Relaxed structures from a DFT study of an O vacancy holding one H in amorphous In-Ga-Zn oxide (In:Ga:Zn = 4:1:1)

They can include metastable forms and reference structures, such as a clean host or a free molecule. Learned potentials proposed many of the starting structures, and made any amorphous part.

A periodic cell (Ga12HIn48O101Zn12, charge +1), relaxed in r2SCAN:
174
Lattice="13.239 0 0 0 13.239 0 0 0 13.239" pbc="T T T"
O 6.917 5.492 0.216
O 10.586 10.973 0.348
O 11.065 5.087 0.46
O 8.896 7.482 0.455
O 5.806 8.138 0.625
O 1.676 1.976 0.69
O 3.412 10.023 0.679
O 3.877 13.185 0.695
In 0.709 3.921 0.807
O 6.834 11.639 0.839
O 11.752 8.352 0.937
In 3.683 7.921 1.015
Zn 8.636 1.979 1.056
In 5.224 4.509 1.08
O 0.417 6.045 1.102
Ga 11.848 6.571 1.083
O 8.972 0.024 1.175
In 4.778 11.4 1.208
In 13.036 0.924 1.419
In 0.153 9.552 1.486
O 6.899 2.655 1.764
O 3.603 5.853 1.795
In 7.331 7.051 1.823
O 4.324 2.814 2.096
O 8.918 5.253 2.124
In 2.882 1.014 2.192
O 12.563 2.852 2.191
O 1.582 8.328 2.293
In 10.698 11.669 2.267
Ga 7.756 12.334 2.28
O 1.212 12.978 2.408
In 10.773 4.183 2.453
O 11.63 0.143 2.765
O 9.437 2.552 2.853
O 6.148 5.485 2.867
O 12.424 10.668 2.942
Ga 5.799 1.752 2.954
O 11.653 6.095 2.966
O 1.247 4.463 3.135
O 4.159 8.26 3.07
O 8.92 11.152 3.077
Zn 3.044 3.749 3.202
In 0.868 6.499 3.2
O 4.951 11.016 3.213
In 7.721 4.058 3.316
O 7.357 8.489 3.374
O 6.917 0.07 3.611
O 4.447 0.566 3.592
In 4.38 6.26 3.845
O 2.232 2.064 4.046
In 10.804 1.533 4.122
In 2.49 8.972 4.168
In 0.245 12.433 4.157
In 0.209 3.035 4.29
In 5.574 9.205 4.282
Ga 11.222 7.129 4.42
O 6.626 2.518 4.525
O 12.979 7.753 4.477
Ga 5.553 12.182 4.486
O 11.289 3.642 4.579
O 10.423 8.807 4.615
In 8.515 9.742 4.567
O 3.957 4.397 4.757
O 2.364 6.877 4.795
O 1.221 10.455 4.811
O 12.753 1.154 4.949
In 12.431 9.715 4.946
Ga 3.307 0.826 5.114
O 8.245 5.108 5.055
O 6.701 10.8 5.233
O 9.67 0.274 5.277
O 5.387 7.308 5.383
In 7.859 1.149 5.625
Zn 5.377 3.447 5.643
O 3.824 9.712 5.633
O 1.828 13.016 5.574
O 12.144 11.652 5.663
O 4.405 12.617 5.903
O 10.736 6.551 6.116
Zn 2.79 3.55 6.229
In 9.908 4.559 6.174
Zn 2.623 11.212 6.197
In 6.988 6.236 6.32
O 4.077 2.033 6.355
O 0.886 3.081 6.412
O 9.165 10.558 6.495
Ga 2.132 6.498 6.626
O 7.93 8.101 6.585
In 10.469 12.196 6.742
In 0.586 0.922 6.845
O 8.817 2.68 6.809
O 0.405 5.848 6.886
Zn 4.523 8.383 6.998
In 9.9 8.566 7.005
O 12.066 8.922 6.983
O 6.05 4.38 7.122
O 6.993 13.153 7.065
Zn 7.224 11.058 7.172
O 3.016 5.064 7.323
Zn 12.279 7.016 7.357
O 11.401 3.856 7.532
In 5.016 0.58 7.617
Ga 13.21 4.206 7.617
O 2.658 7.936 7.632
O 12.038 0.687 7.823
O 1.469 11.357 7.89
O 8.677 5.331 7.952
O 5.689 6.918 8.02
O 5.773 9.718 7.988
In 10.432 2.124 8.149
O 2.082 1.022 8.313
In 13.087 10.197 8.275
O 9.629 0.117 8.381
In 7.496 3.584 8.469
In 4.61 5.205 8.616
O 11.178 11.039 8.608
In 7.086 8.236 8.748
O 6.245 1.766 8.929
O 9.157 8.446 9.068
O 4.412 12.504 9.074
O 11.536 6.949 9.157
O 7.649 11.273 9.201
In 7.769 0.251 9.328
O 0.498 3.944 9.337
In 2.334 12.491 9.416
Zn 1.907 2.576 9.479
In 9.733 6.01 9.608
In 11.398 12.945 9.604
O 8.906 2.461 9.652
In 2.523 8.036 9.733
O 0.497 8.812 9.74
In 5.198 10.693 9.708
O 3.509 3.566 9.913
O 6.158 4.428 9.954
In 9.472 10.338 9.987
O 3.473 6.276 10.125
O 3.275 9.893 10.146
Zn 5.223 2.684 10.449
H 12.93 12.084 10.425
O 11.344 1.636 10.55
Ga 12.262 7.996 10.514
O 10.777 4.431 10.563
O 6.323 8.002 10.754
O 1.287 1.457 10.969
In 12.778 4.694 11.049
Ga 9.962 2.873 11.146
O 10.234 12.03 11.116
O 8.471 5.92 11.202
O 11.165 9.329 11.217
Ga 3.168 4.837 11.258
O 7.53 0.116 11.41
O 2.33 12.198 11.437
In 6.351 5.954 11.465
O 4.621 1.296 11.58
Ga 12.852 1.589 11.667
O 12.739 6.703 11.71
O 5.458 11.033 11.755
Zn 5.687 13.009 11.825
O 8.462 10.066 11.991
In 2.469 10.225 12.101
In 12.098 11.404 12.123
O 1.573 4.839 12.157
In 2.76 0.818 12.332
O 4.651 4.815 12.312
O 2.531 8.025 12.336
In 6.56 9.313 12.384
O 12.655 3.184 12.519
In 8.681 12.133 12.628
Zn 1.208 6.763 12.678
O 12.498 0.171 12.823
O 9.19 3.061 12.777
O 0.472 10.37 12.889
In 10.052 8.983 13.041
In 9.028 5.258 13.142

A periodic cell (Ga12HIn48O101Zn12, charge +1), relaxed in HSE06:
174
Lattice="13.239 0 0 0 13.239 0 0 0 13.239" pbc="T T T"
O 6.933 5.494 0.223
O 10.605 10.961 0.343
O 11.066 5.074 0.483
O 8.945 7.466 0.481
O 5.839 8.166 0.621
O 3.477 10.039 0.646
O 1.669 1.979 0.696
O 3.816 13.189 0.725
In 0.695 3.914 0.806
O 6.766 11.765 0.81
O 11.762 8.333 0.909
In 3.72 7.944 1.025
O 8.981 0.024 1.144
Zn 8.643 1.988 1.054
In 5.222 4.551 1.088
O 0.397 6.027 1.125
Ga 11.829 6.559 1.116
In 4.752 11.445 1.258
In 13.043 0.923 1.442
In 0.133 9.536 1.485
O 6.907 2.655 1.784
O 3.63 5.883 1.813
In 7.348 7.073 1.809
O 4.329 2.855 2.096
O 8.924 5.238 2.134
In 2.868 1.058 2.203
O 12.572 2.853 2.195
Ga 7.745 12.374 2.248
O 1.559 8.351 2.33
In 10.703 11.672 2.251
In 10.772 4.178 2.469
O 1.212 13.012 2.454
O 11.615 0.143 2.753
O 9.45 2.55 2.853
O 6.166 5.516 2.858
O 12.414 10.662 2.932
Ga 5.788 1.778 2.96
O 11.623 6.097 2.98
O 8.907 11.17 3.022
O 4.151 8.278 3.082
Zn 3.046 3.776 3.22
O 1.241 4.481 3.163
In 0.867 6.511 3.207
O 4.978 11.024 3.228
In 7.714 4.071 3.314
O 7.361 8.502 3.372
O 6.921 0.071 3.617
O 4.442 0.591 3.573
In 4.396 6.276 3.844
In 10.811 1.53 4.11
O 2.241 2.086 4.066
In 2.484 8.97 4.19
In 0.254 12.428 4.177
In 0.204 3.046 4.282
In 5.58 9.207 4.28
Ga 11.205 7.137 4.424
O 6.628 2.526 4.528
O 12.961 7.749 4.482
In 8.529 9.775 4.518
Ga 5.587 12.179 4.499
O 11.286 3.631 4.577
O 10.411 8.813 4.593
O 3.979 4.42 4.761
O 2.359 6.879 4.795
O 1.208 10.449 4.824
O 12.76 1.161 4.929
In 12.416 9.715 4.934
Ga 3.313 0.822 5.109
O 8.222 5.094 5.072
O 6.713 10.781 5.234
O 9.682 0.3 5.286
O 5.399 7.314 5.377
In 7.868 1.162 5.607
O 3.824 9.718 5.63
O 12.123 11.652 5.635
O 1.826 13.03 5.596
Zn 5.378 3.446 5.659
O 4.415 12.626 5.877
O 10.712 6.554 6.11
Zn 2.792 3.543 6.221
In 9.892 4.564 6.176
Zn 2.605 11.211 6.213
In 6.975 6.229 6.333
O 4.08 2.021 6.363
O 0.871 3.108 6.396
O 9.178 10.555 6.449
Ga 2.134 6.479 6.619
O 7.919 8.067 6.636
In 10.465 12.194 6.73
In 0.566 0.965 6.824
O 8.808 2.682 6.801
O 0.406 5.868 6.934
Zn 4.537 8.384 6.989
In 9.872 8.577 7.007
O 12.034 8.935 6.972
O 6.993 13.161 7.018
O 6.049 4.379 7.142
Zn 7.251 11.051 7.174
O 3.027 5.054 7.323
Zn 12.251 7.026 7.348
O 11.392 3.857 7.515
In 5.041 0.56 7.593
Ga 13.199 4.213 7.617
O 2.667 7.925 7.6
O 12.037 0.714 7.823
O 1.464 11.327 7.925
O 8.682 5.296 7.971
O 5.679 6.913 8.029
O 5.779 9.719 8.026
In 10.421 2.127 8.114
O 2.005 1.054 8.319
In 13.065 10.195 8.265
O 9.641 0.131 8.36
In 7.489 3.568 8.473
In 4.604 5.208 8.632
O 11.189 11.066 8.595
In 7.081 8.227 8.762
O 6.258 1.729 8.927
O 4.324 12.484 8.987
O 11.48 6.956 9.144
O 9.138 8.504 9.057
O 7.72 11.31 9.158
In 7.794 0.24 9.318
O 0.486 3.94 9.333
In 2.266 12.551 9.41
Zn 1.896 2.591 9.512
O 8.93 2.466 9.634
In 9.748 5.937 9.614
In 11.393 12.958 9.592
In 2.473 8.009 9.667
O 0.465 8.778 9.69
In 5.081 10.698 9.676
O 3.512 3.561 9.949
O 6.151 4.409 9.954
In 9.476 10.35 9.987
O 3.407 6.266 10.109
O 3.263 9.796 10.195
Zn 5.212 2.642 10.444
H 12.929 12.097 10.431
Ga 12.239 7.975 10.497
O 11.35 1.6 10.591
O 10.813 4.395 10.555
O 6.368 7.939 10.763
O 1.299 1.423 10.99
Ga 9.976 2.854 11.141
In 12.8 4.676 11.052
O 10.262 12.013 11.112
O 8.507 5.875 11.215
O 11.162 9.309 11.216
Ga 3.178 4.848 11.279
O 7.582 0.116 11.393
O 2.357 12.163 11.407
In 6.396 5.913 11.468
O 4.635 1.24 11.587
Ga 12.863 1.566 11.691
O 12.776 6.681 11.656
O 5.507 11.02 11.666
Zn 5.757 12.987 11.859
O 8.457 10.072 12.014
In 2.457 10.195 12.116
In 12.111 11.409 12.128
O 1.587 4.823 12.181
In 2.772 0.775 12.332
O 4.665 4.855 12.322
In 6.542 9.307 12.334
O 12.675 3.175 12.512
O 2.521 8.019 12.45
In 8.711 12.135 12.611
Zn 1.199 6.744 12.698
O 9.195 3.059 12.764
O 12.528 0.157 12.854
O 0.474 10.377 12.906
In 10.055 8.98 13.031
In 9.039 5.24 13.163

A periodic cell (Ga12HIn48O101Zn12, charge -1), relaxed in r2SCAN:
174
Lattice="13.239 0 0 0 13.239 0 0 0 13.239" pbc="T T T"
O 10.643 11.097 0.145
O 6.948 5.444 0.211
O 8.968 7.506 0.447
O 11.07 5.151 0.468
O 5.862 8.053 0.59
O 1.731 2.024 0.732
O 3.566 9.988 0.707
O 3.9 13.156 0.665
In 0.744 3.966 0.816
O 6.819 11.478 0.819
O 11.767 8.425 0.933
In 3.749 7.857 1.012
O 8.972 -0.001 1.147
Zn 8.623 1.969 1.057
In 5.267 4.464 1.091
O 0.409 6.083 1.101
Ga 11.844 6.641 1.079
In 4.781 11.426 1.399
In 13.131 1.008 1.538
In 0.172 9.577 1.578
O 6.914 2.657 1.797
O 3.624 5.78 1.824
In 7.39 7.029 1.818
O 4.362 2.794 2.117
O 8.924 5.28 2.143
In 10.716 11.775 2.093
In 2.974 1.051 2.2
O 12.578 2.923 2.23
Ga 7.752 12.248 2.217
O 1.604 8.309 2.307
In 10.79 4.234 2.452
O 1.29 13.02 2.482
O 11.679 0.161 2.802
O 9.48 2.586 2.799
O 6.188 5.464 2.863
Ga 5.897 1.68 3.03
O 11.675 6.145 2.968
O 12.363 10.717 2.957
O 8.991 11.109 2.959
O 4.212 8.203 3.051
Zn 3.064 3.75 3.204
O 1.264 4.475 3.153
In 0.871 6.498 3.201
O 6.862 0.006 3.436
In 7.751 4.042 3.351
O 7.407 8.475 3.353
O 4.973 11.056 3.373
O 4.442 0.614 3.685
In 4.424 6.204 3.856
In 10.775 1.564 4.104
O 2.204 2.096 4.087
In 2.527 8.923 4.151
In 0.221 12.456 4.188
In 0.201 3.063 4.334
In 5.614 9.16 4.279
Ga 11.257 7.137 4.452
O 13.014 7.769 4.51
In 8.583 9.765 4.498
O 6.753 2.459 4.58
O 11.28 3.693 4.587
O 10.46 8.808 4.628
O 1.256 10.455 4.699
Ga 5.674 12.221 4.692
O 4.019 4.331 4.768
O 2.389 6.814 4.774
O 12.672 1.199 5.003
In 12.458 9.742 4.966
Ga 3.212 0.768 5.143
O 8.301 5.111 5.069
O 9.681 0.22 5.171
O 6.767 10.676 5.229
O 5.443 7.231 5.381
O 3.884 9.574 5.583
O 1.683 13.057 5.641
Zn 5.411 3.318 5.654
O 12.227 11.649 5.804
In 8.023 1.154 5.928
O 4.184 12.481 5.894
O 10.774 6.561 6.145
Zn 2.708 11.138 6.117
Zn 2.789 3.468 6.193
In 9.959 4.576 6.221
O 4.054 1.956 6.379
In 7.014 6.167 6.355
O 6.609 13.018 6.38
O 0.859 3.07 6.452
O 9.184 10.55 6.466
Ga 2.141 6.418 6.593
O 7.939 8.038 6.638
In 10.46 12.229 6.788
In 0.432 0.932 6.911
O 8.863 2.803 6.88
O 0.393 5.835 6.88
Zn 4.544 8.296 6.974
In 9.898 8.578 7.01
O 12.065 8.966 7.007
O 6.047 4.298 7.14
Zn 7.227 10.984 7.139
O 2.998 4.976 7.304
Zn 12.339 7.082 7.364
In 4.993 0.47 7.582
O 11.416 3.777 7.575
O 2.692 7.843 7.579
Ga 13.206 4.209 7.654
O 1.813 10.904 7.786
O 9.145 0.292 7.897
O 11.866 0.554 7.939
O 8.663 5.331 7.994
O 5.694 6.827 8.044
O 5.741 9.627 7.963
In 13.112 10.342 8.22
In 10.403 2.06 8.258
O 1.928 0.963 8.361
In 7.499 3.56 8.515
In 4.579 5.142 8.616
O 11.055 11.062 8.609
O 6.321 1.614 8.85
In 7.063 8.18 8.762
O 11.551 6.911 9.137
O 9.13 8.45 9.07
O 7.451 11.326 9.118
O 4.324 12.478 9.061
H 0.241 12.02 9.204
In 2.233 12.308 9.304
O 0.516 3.968 9.367
Zn 1.885 2.53 9.507
In 7.917 0.216 9.621
In 9.727 6.053 9.621
In 2.484 8.064 9.636
In 5.216 10.705 9.649
O 8.885 2.422 9.747
O 0.467 8.829 9.673
O 3.494 3.546 9.92
In 9.416 10.36 9.941
In 11.604 12.763 9.861
O 6.132 4.346 9.981
O 3.402 6.27 10.079
O 3.324 9.834 10.185
Zn 5.203 2.573 10.367
Ga 12.243 8.027 10.463
O 11.326 1.655 10.574
O 10.771 4.466 10.586
O 9.616 12.376 10.648
O 6.342 8.002 10.784
O 1.22 1.526 11.044
In 12.785 4.745 11.053
O 11.047 9.262 11.124
Ga 9.987 2.902 11.191
O 8.448 5.896 11.192
Ga 3.166 4.85 11.252
O 2.234 12.156 11.401
O 4.509 1.278 11.54
In 6.338 5.955 11.482
O 7.332 0.232 11.636
Ga 12.795 1.658 11.746
O 12.759 6.759 11.689
O 5.397 11.016 11.71
Zn 5.52 12.97 11.942
O 8.441 10.104 11.958
In 2.607 10.219 12.145
In 12.438 11.549 12.118
O 1.58 4.869 12.169
In 2.675 0.767 12.314
O 4.629 4.903 12.338
O 2.592 8.014 12.419
In 6.524 9.371 12.419
O 12.633 3.277 12.556
In 8.658 12.168 12.566
Zn 1.212 6.806 12.671
O 9.22 3.082 12.819
O 12.512 0.311 12.986
In 10.077 9.051 12.988
O 0.631 10.401 13.031
In 9.048 5.282 13.136

A periodic cell (Ga12HIn48O101Zn12, charge -1), relaxed in HSE06:
174
Lattice="13.239 0 0 0 13.239 0 0 0 13.239" pbc="T T T"
O 6.959 5.45 0.214
O 10.653 11.082 0.155
O 11.066 5.138 0.494
O 9 7.497 0.466
O 5.89 8.086 0.597
O 3.625 10.006 0.658
O 3.832 13.158 0.701
O 1.719 2.036 0.758
In 0.732 3.96 0.825
O 6.782 11.597 0.802
O 11.778 8.404 0.905
In 3.785 7.885 1.017
O 8.984 0.005 1.123
Zn 8.63 1.983 1.054
In 5.265 4.499 1.096
O 0.395 6.066 1.121
Ga 11.83 6.628 1.109
In 4.772 11.459 1.403
In 13.134 1.011 1.569
In 0.151 9.568 1.566
O 6.919 2.666 1.809
O 3.655 5.816 1.827
In 7.406 7.049 1.811
O 4.363 2.828 2.115
In 10.716 11.772 2.09
In 2.961 1.089 2.214
O 12.581 2.924 2.245
O 8.927 5.277 2.154
Ga 7.748 12.297 2.203
O 1.568 8.33 2.343
In 10.788 4.233 2.473
O 1.287 13.059 2.536
O 11.667 0.156 2.797
O 9.49 2.59 2.804
O 6.201 5.494 2.853
O 12.354 10.706 2.943
O 8.977 11.141 2.941
Ga 5.889 1.702 3.033
O 11.65 6.15 2.981
O 4.192 8.227 3.057
Zn 3.064 3.773 3.217
O 1.254 4.493 3.18
In 0.861 6.51 3.213
In 7.743 4.057 3.344
O 7.407 8.495 3.347
O 6.863 0.031 3.446
O 5.011 11.073 3.357
O 4.432 0.64 3.67
In 4.435 6.226 3.847
In 10.786 1.563 4.094
O 2.213 2.127 4.12
In 2.51 8.921 4.172
In 0.225 12.454 4.211
In 0.198 3.07 4.336
In 5.611 9.176 4.261
Ga 11.237 7.147 4.458
O 12.992 7.764 4.522
In 8.585 9.792 4.467
O 6.744 2.481 4.576
O 11.277 3.685 4.59
O 10.444 8.815 4.616
O 1.239 10.451 4.716
Ga 5.689 12.224 4.69
O 4.031 4.364 4.765
O 2.379 6.822 4.778
O 12.679 1.207 4.993
In 12.442 9.743 4.956
Ga 3.215 0.769 5.142
O 8.281 5.094 5.082
O 9.692 0.252 5.185
O 6.769 10.672 5.23
O 5.455 7.245 5.365
O 3.884 9.585 5.567
Zn 5.4 3.33 5.661
O 1.682 13.072 5.659
O 12.193 11.651 5.766
In 8.015 1.169 5.877
O 4.191 12.488 5.874
O 10.752 6.557 6.137
Zn 2.704 11.142 6.131
Zn 2.782 3.462 6.182
In 9.942 4.572 6.222
O 4.055 1.951 6.385
In 6.999 6.16 6.353
O 9.186 10.55 6.439
O 6.614 13.042 6.356
O 0.841 3.083 6.45
Ga 2.141 6.404 6.594
O 7.941 7.997 6.671
In 10.456 12.227 6.785
In 0.422 0.955 6.907
O 8.849 2.787 6.867
O 0.397 5.847 6.931
Zn 4.557 8.298 6.955
In 9.877 8.591 7.014
O 12.041 8.978 6.998
Zn 7.24 10.97 7.138
O 6.049 4.297 7.15
O 3.01 4.968 7.297
Zn 12.31 7.087 7.351
In 5.013 0.466 7.564
O 11.401 3.771 7.566
O 2.707 7.833 7.559
Ga 13.19 4.209 7.661
O 1.8 10.898 7.804
O 9.163 0.28 7.899
O 11.87 0.567 7.944
O 8.671 5.29 8.01
O 5.691 6.812 8.039
O 5.747 9.607 7.981
In 10.388 2.049 8.222
In 13.1 10.33 8.226
O 1.879 0.975 8.378
In 7.491 3.537 8.508
In 4.574 5.143 8.623
O 11.061 11.074 8.603
O 6.322 1.598 8.849
In 7.059 8.158 8.762
O 4.29 12.466 9.001
O 11.492 6.929 9.119
O 9.099 8.519 9.05
O 7.432 11.356 9.096
H 0.228 12.012 9.196
In 2.206 12.333 9.291
O 0.503 3.951 9.368
Zn 1.879 2.531 9.541
In 7.93 0.198 9.599
In 9.75 5.962 9.624
In 2.472 8.059 9.591
O 0.452 8.798 9.642
In 5.184 10.716 9.616
O 8.911 2.422 9.725
O 3.5 3.546 9.94
In 11.596 12.761 9.862
O 6.134 4.333 9.972
In 9.424 10.361 9.95
O 3.362 6.266 10.068
O 3.352 9.767 10.22
Zn 5.195 2.549 10.37
Ga 12.228 8.004 10.447
O 11.334 1.615 10.622
O 10.815 4.423 10.58
O 9.617 12.345 10.648
O 6.38 7.932 10.784
O 1.239 1.513 11.086
In 12.813 4.718 11.064
O 11.038 9.232 11.123
Ga 10 2.878 11.185
O 8.489 5.856 11.203
Ga 3.179 4.859 11.264
O 2.264 12.13 11.374
O 4.522 1.235 11.547
In 6.383 5.903 11.474
O 7.377 0.249 11.608
O 12.792 6.731 11.638
O 5.466 11.005 11.648
Ga 12.808 1.639 11.776
Zn 5.582 12.953 11.92
O 8.438 10.101 11.985
In 2.587 10.195 12.145
In 12.437 11.565 12.128
O 1.598 4.854 12.189
In 2.692 0.729 12.32
O 4.651 4.908 12.334
In 6.518 9.338 12.363
O 2.574 8.015 12.501
O 12.651 3.268 12.562
In 8.654 12.166 12.561
Zn 1.207 6.785 12.686
O 9.222 3.084 12.803
O 12.549 0.3 13.022
In 10.082 9.045 12.983
O 0.629 10.419 13.043
In 9.056 5.268 13.157

A periodic cell (Ga12HIn48O101Zn12, charge +1), relaxed in r2SCAN:
174
Lattice="13.239 0 0 0 13.239 0 0 0 13.239" pbc="T T T"
O 6.852 5.56 0.195
O 8.445 7.897 0.28
O 10.628 11.052 0.32
O 10.973 5.153 0.434
Ga 12 6.603 0.535
O 3.811 13.129 0.644
O 1.731 2.025 0.725
O 5.696 8.26 0.732
O 3.248 10.044 0.744
In 0.735 3.911 0.828
O 6.746 11.998 0.754
O 11.676 8.336 0.899
O 0.455 6.014 1.031
In 3.624 7.946 1.048
Zn 8.662 2.022 1.073
In 5.193 4.526 1.064
In 4.783 11.312 1.095
O 9.035 0.077 1.201
In 13.024 0.958 1.404
In 0.069 9.581 1.487
O 3.584 5.865 1.748
O 6.919 2.701 1.76
In 7.251 7.103 1.849
O 4.333 2.804 2.071
O 8.869 5.423 2.082
In 2.886 0.949 2.2
O 12.547 2.886 2.183
Ga 7.723 12.433 2.249
O 1.481 8.297 2.266
In 10.647 11.741 2.255
O 1.178 12.985 2.388
In 10.799 4.352 2.461
O 11.611 0.197 2.752
O 9.467 2.706 2.813
Ga 5.808 1.795 2.95
O 6.103 5.5 2.867
O 12.339 10.685 2.939
O 11.74 6.135 3.025
O 8.835 11.142 2.964
O 1.256 4.477 3.109
O 4.069 8.267 3.094
O 5.056 11.039 3.12
Zn 3.038 3.719 3.181
In 0.715 6.495 3.184
In 7.73 4.131 3.295
O 7.319 8.494 3.425
O 6.935 0.129 3.631
O 4.462 0.579 3.589
In 4.314 6.262 3.845
O 2.234 2.054 4.032
In 10.799 1.614 4.094
In 0.205 12.462 4.136
In 2.377 8.92 4.177
In 0.212 3.061 4.275
In 5.515 9.227 4.261
Ga 5.555 12.206 4.446
O 6.639 2.572 4.508
Ga 11.233 7.163 4.452
O 12.984 7.827 4.546
In 8.48 9.801 4.545
O 11.3 3.688 4.593
O 3.94 4.383 4.737
O 10.387 8.833 4.652
O 1.185 10.49 4.742
O 2.301 6.841 4.793
O 12.75 1.188 4.925
O 8.276 5.156 5.038
In 12.393 9.767 4.984
Ga 3.309 0.831 5.118
O 9.672 0.318 5.226
O 6.656 10.815 5.235
O 5.346 7.315 5.368
In 7.861 1.183 5.609
Zn 5.367 3.451 5.633
O 3.775 9.701 5.592
O 12.107 11.706 5.643
O 1.82 13.02 5.556
O 4.407 12.621 5.884
Zn 2.585 11.196 6.12
Zn 2.787 3.563 6.211
In 9.922 4.59 6.19
O 10.734 6.587 6.155
In 6.978 6.275 6.273
O 4.073 2.035 6.367
O 0.891 3.09 6.406
O 9.126 10.613 6.475
Ga 2.114 6.512 6.639
O 7.904 8.134 6.599
In 10.444 12.252 6.745
In 0.579 0.933 6.818
O 8.833 2.701 6.805
O 0.392 5.872 6.933
Zn 4.517 8.418 6.993
In 9.88 8.62 6.983
O 12.051 8.941 7.033
O 7.01 13.172 7.041
O 6.072 4.403 7.084
Zn 7.179 11.082 7.166
O 3.013 5.073 7.31
Zn 12.26 7.04 7.41
In 5.044 0.568 7.609
O 11.401 3.869 7.557
Ga 13.209 4.211 7.612
O 2.669 7.945 7.649
O 12.033 0.698 7.782
O 1.471 11.22 7.814
O 8.692 5.359 7.965
O 5.689 6.93 7.995
O 5.734 9.731 8.046
In 10.446 2.121 8.169
O 2.046 0.929 8.329
O 9.663 0.129 8.415
In 7.518 3.602 8.433
In 13.043 10.185 8.384
In 4.632 5.206 8.565
O 11.12 11.032 8.592
In 7.085 8.241 8.729
O 6.267 1.78 8.897
O 9.164 8.459 9.068
O 4.457 12.504 9.107
O 7.572 11.318 9.214
In 7.804 0.295 9.348
O 0.521 3.906 9.322
O 11.615 6.887 9.261
In 2.408 12.315 9.276
Zn 1.931 2.521 9.438
In 9.733 6.045 9.623
In 11.58 12.917 9.609
O 8.909 2.495 9.65
In 2.596 8.082 9.744
O 0.527 8.78 9.829
In 5.329 10.735 9.824
O 3.542 3.515 9.859
O 6.17 4.428 9.915
In 9.444 10.395 9.954
O 3.525 6.277 10.098
O 3.237 10.039 10.158
Zn 5.276 2.662 10.429
O 11.369 1.689 10.531
O 10.778 4.473 10.6
Ga 12.264 8.005 10.588
O 6.32 7.989 10.745
O 1.355 1.545 11.043
In 12.793 4.677 11.007
Ga 9.973 2.891 11.136
O 10.209 12.1 11.053
Ga 3.191 4.8 11.176
O 8.462 5.943 11.224
O 11.136 9.324 11.226
O 7.56 0.195 11.418
In 6.319 5.935 11.413
O 2.173 12.271 11.43
O 4.761 1.296 11.638
H 1.239 12.501 11.589
Ga 12.871 1.63 11.651
O 12.682 6.713 11.873
O 8.469 10.206 11.936
O 5.467 10.96 11.901
In 12.083 11.407 12.01
O 1.579 4.829 12.053
In 2.422 10.169 12.122
Zn 5.815 12.995 12.096
O 2.584 8.014 12.244
O 4.644 4.738 12.272
In 2.885 1.034 12.357
O 12.662 3.216 12.534
In 6.756 9.133 12.453
Zn 1.364 6.689 12.647
In 8.751 12.238 12.606
O 12.641 0.167 12.781
O 9.161 3.069 12.756
O 0.444 10.359 12.864
In 8.934 5.205 13.135
In 10.006 9.086 13.06
